Relaxed structures: P63/mmc Sr(10-10) on Pnma Sr3SiO(010)

5 cells of Sr(10-10) on 3 of Sr3SiO(010), with [0001] along [100]; the film is strained by +0.1% and −0.1% in the plane and +0.2% along its normal. The learned potential PET-MAD placed the film on the substrate, for up to three pairs of terminations. DFT then relaxed up to 6 Å on each side of the interface, with the rest of the substrate held and the rest of the film rigid, and the same atoms of each slab alone.

The interface (O30Si30Sr130), relaxed in r2SCAN+rVV10:
190
Lattice="7.1072 0 0 0 21.3611 0 0 0 53.76" pbc="T T F"
O 3.628 3.911 7.24
O 3.628 11.032 7.24
O 3.628 18.152 7.24
Sr 5.492 5.003 7.44
Sr 5.492 12.123 7.44
Sr 5.492 19.243 7.44
Sr 2.027 5.37 7.492
Sr 2.027 12.491 7.492
Sr 2.027 19.611 7.492
Sr 3.47 2.804 9.281
Sr 3.47 9.924 9.281
Sr 3.47 17.045 9.281
Sr 7.014 0.597 9.552
Si 0.224 3.663 9.616
Si 3.832 6.901 9.584
Sr 7.014 7.717 9.552
Si 0.224 10.783 9.616
Si 3.832 14.022 9.584
Sr 7.014 14.837 9.552
Si 0.224 17.904 9.616
Si 3.832 21.142 9.584
Sr 5.518 5.107 11.709
Sr 1.991 5.496 11.696
Sr 5.518 12.227 11.709
Sr 1.991 12.617 11.696
Sr 5.518 19.348 11.709
Sr 1.991 19.737 11.696
O 0.019 0.048 12.024
O 0.019 7.168 12.024
O 0.019 14.289 12.024
O 3.568 3.507 12.091
O 3.568 10.628 12.091
O 3.568 17.748 12.091
Sr 5.12 1.578 12.368
Sr 1.601 1.992 12.373
Sr 5.12 8.699 12.368
Sr 1.601 9.113 12.373
Sr 5.12 15.819 12.368
Sr 1.601 16.233 12.373
Si 3.437 0.025 14.567
Si 6.99 3.535 14.567
Sr 3.598 3.958 14.567
Sr 0.044 6.723 14.567
Si 3.437 7.145 14.567
Si 6.99 10.656 14.567
Sr 3.598 11.078 14.567
Sr 0.044 13.843 14.567
Si 3.437 14.265 14.567
Si 6.99 17.776 14.567
Sr 3.598 18.198 14.567
Sr 0.044 20.963 14.567
Sr 5.154 1.602 16.792
Sr 1.6 1.958 16.792
Sr 5.154 8.722 16.792
Sr 1.6 9.079 16.792
Sr 5.154 15.842 16.792
Sr 1.6 16.199 16.792
O 0 0 17.082
O 3.554 3.56 17.082
O 0 7.12 17.082
O 3.554 10.681 17.082
O 0 14.241 17.082
O 3.554 17.801 17.082
Sr 5.507 5.162 17.372
Sr 1.954 5.519 17.372
Sr 5.507 12.282 17.372
Sr 1.954 12.639 17.372
Sr 5.507 19.403 17.372
Sr 1.954 19.759 17.372
Sr 7.063 0.398 19.596
Sr 3.509 3.163 19.596
Si 0.117 3.585 19.596
Si 3.671 7.096 19.596
Sr 7.063 7.518 19.596
Sr 3.509 10.283 19.596
Si 0.117 10.705 19.596
Si 3.671 14.216 19.596
Sr 7.063 14.638 19.596
Sr 3.509 17.403 19.596
Si 0.117 17.826 19.596
Si 3.671 21.336 19.596
Sr 5.507 5.162 21.82
Sr 1.954 5.519 21.82
Sr 5.507 12.282 21.82
Sr 1.954 12.639 21.82
Sr 5.507 19.403 21.82
Sr 1.954 19.759 21.82
O 0 0 22.11
O 3.554 3.56 22.11
O 0 7.12 22.11
O 3.554 10.681 22.11
O 0 14.241 22.11
O 3.554 17.801 22.11
Sr 5.154 1.602 22.4
Sr 1.6 1.958 22.4
Sr 5.154 8.722 22.4
Sr 1.6 9.079 22.4
Sr 5.154 15.842 22.4
Sr 1.6 16.199 22.4
Si 3.437 0.025 24.624
Si 6.99 3.535 24.624
Sr 3.598 3.958 24.624
Sr 0.044 6.723 24.624
Si 3.437 7.145 24.624
Si 6.99 10.656 24.624
Sr 3.598 11.078 24.624
Sr 0.044 13.843 24.624
Si 3.437 14.265 24.624
Si 6.99 17.776 24.624
Sr 3.598 18.198 24.624
Sr 0.044 20.963 24.624
Sr 5.226 1.644 26.802
Sr 1.596 1.953 26.785
Sr 5.223 8.781 26.807
Sr 1.596 9.088 26.795
Sr 5.218 15.89 26.776
Sr 1.591 16.201 26.779
O 3.562 3.519 27.141
O 3.556 17.756 27.103
O 0.008 0.029 27.191
O 0.009 7.157 27.195
O 3.558 10.626 27.159
O 0.004 14.284 27.186
Sr 5.472 5.231 27.448
Sr 1.935 5.522 27.466
Sr 5.457 12.351 27.464
Sr 1.928 12.634 27.479
Sr 5.456 19.453 27.453
Sr 1.931 19.73 27.467
Si 0.149 3.575 29.41
Si 0.149 10.707 29.425
Si 0.144 17.863 29.438
Sr 3.507 2.934 29.574
Sr 3.5 10.02 29.645
Sr 3.5 17.053 29.583
Sr 7.095 0.514 29.802
Si 3.708 6.863 29.823
Sr 7.07 7.689 29.813
Si 3.715 13.938 29.787
Sr 7.051 14.844 29.805
Si 3.699 21.11 29.772
Sr 5.494 4.769 31.703
Sr 1.849 4.943 31.698
Sr 5.488 11.954 31.687
Sr 1.851 12.129 31.69
Sr 5.442 18.989 31.772
Sr 1.867 19.087 31.823
O 3.62 17.605 31.889
O 3.613 3.407 32.203
O 3.614 10.633 32.31
Sr 3.652 1.062 32.63
Sr 3.663 8.291 32.977
Sr 3.655 15.677 33.154
Sr 3.603 3.865 34.643
Sr 3.638 11.604 34.655
Sr 0.081 1.259 35.154
Sr 0.089 14.032 35.293
Sr 0.095 9.789 35.439
Sr 0.065 5.754 35.517
Sr 0.086 18.325 35.562
Sr 3.645 1.143 37.709
Sr 3.647 14.106 37.833
Sr 3.645 18.269 37.765
Sr 3.652 9.652 37.987
Sr 3.642 5.573 38.107
Sr 0.094 3.366 39.167
Sr 0.094 7.639 39.167
Sr 0.094 11.911 39.167
Sr 0.094 16.183 39.167
Sr 0.094 20.455 39.167
Sr 3.648 3.366 41.639
Sr 3.648 7.639 41.639
Sr 3.648 11.911 41.639
Sr 3.648 16.183 41.639
Sr 3.648 20.455 41.639
Sr 0.1 1.232 42.884
Sr 0.1 5.505 42.884
Sr 0.1 9.777 42.884
Sr 0.1 14.049 42.884
Sr 0.1 18.321 42.884
Sr 3.65 1.225 45.331
Sr 3.65 5.497 45.331
Sr 3.65 9.769 45.331
Sr 3.65 14.041 45.331
Sr 3.65 18.314 45.331
Sr 0.096 3.362 46.522
Sr 0.096 7.634 46.522
Sr 0.096 11.906 46.522
Sr 0.096 16.178 46.522
Sr 0.096 20.451 46.522

The strained slab of P63/mmc Sr(10-10) alone (Sr40), relaxed in r2SCAN+rVV10:
40
Lattice="7.1072 0 0 0 21.3611 0 0 0 25.6" pbc="T T F"
Sr 3.656 3.338 6.694
Sr 3.658 7.61 6.691
Sr 3.656 11.883 6.696
Sr 3.655 16.152 6.701
Sr 3.654 20.427 6.7
Sr 0.102 1.204 7.874
Sr 0.104 5.474 7.872
Sr 0.103 9.747 7.872
Sr 0.102 14.018 7.872
Sr 0.102 18.291 7.872
Sr 3.653 1.206 10.315
Sr 3.655 5.478 10.311
Sr 3.655 9.748 10.311
Sr 3.654 14.021 10.311
Sr 3.655 18.293 10.313
Sr 0.099 3.344 11.553
Sr 0.099 7.616 11.553
Sr 0.099 11.888 11.553
Sr 0.099 16.16 11.553
Sr 0.099 20.432 11.553
Sr 3.652 3.344 14.025
Sr 3.652 7.616 14.025
Sr 3.652 11.888 14.025
Sr 3.652 16.16 14.025
Sr 3.652 20.432 14.025
Sr 0.104 1.21 15.27
Sr 0.104 5.482 15.27
Sr 0.104 9.754 15.27
Sr 0.104 14.026 15.27
Sr 0.104 18.298 15.27
Sr 3.655 1.202 17.717
Sr 3.655 5.474 17.717
Sr 3.655 9.746 17.717
Sr 3.655 14.018 17.717
Sr 3.655 18.291 17.717
Sr 0.101 3.339 18.909
Sr 0.101 7.611 18.909
Sr 0.101 11.883 18.909
Sr 0.101 16.156 18.909
Sr 0.101 20.428 18.909
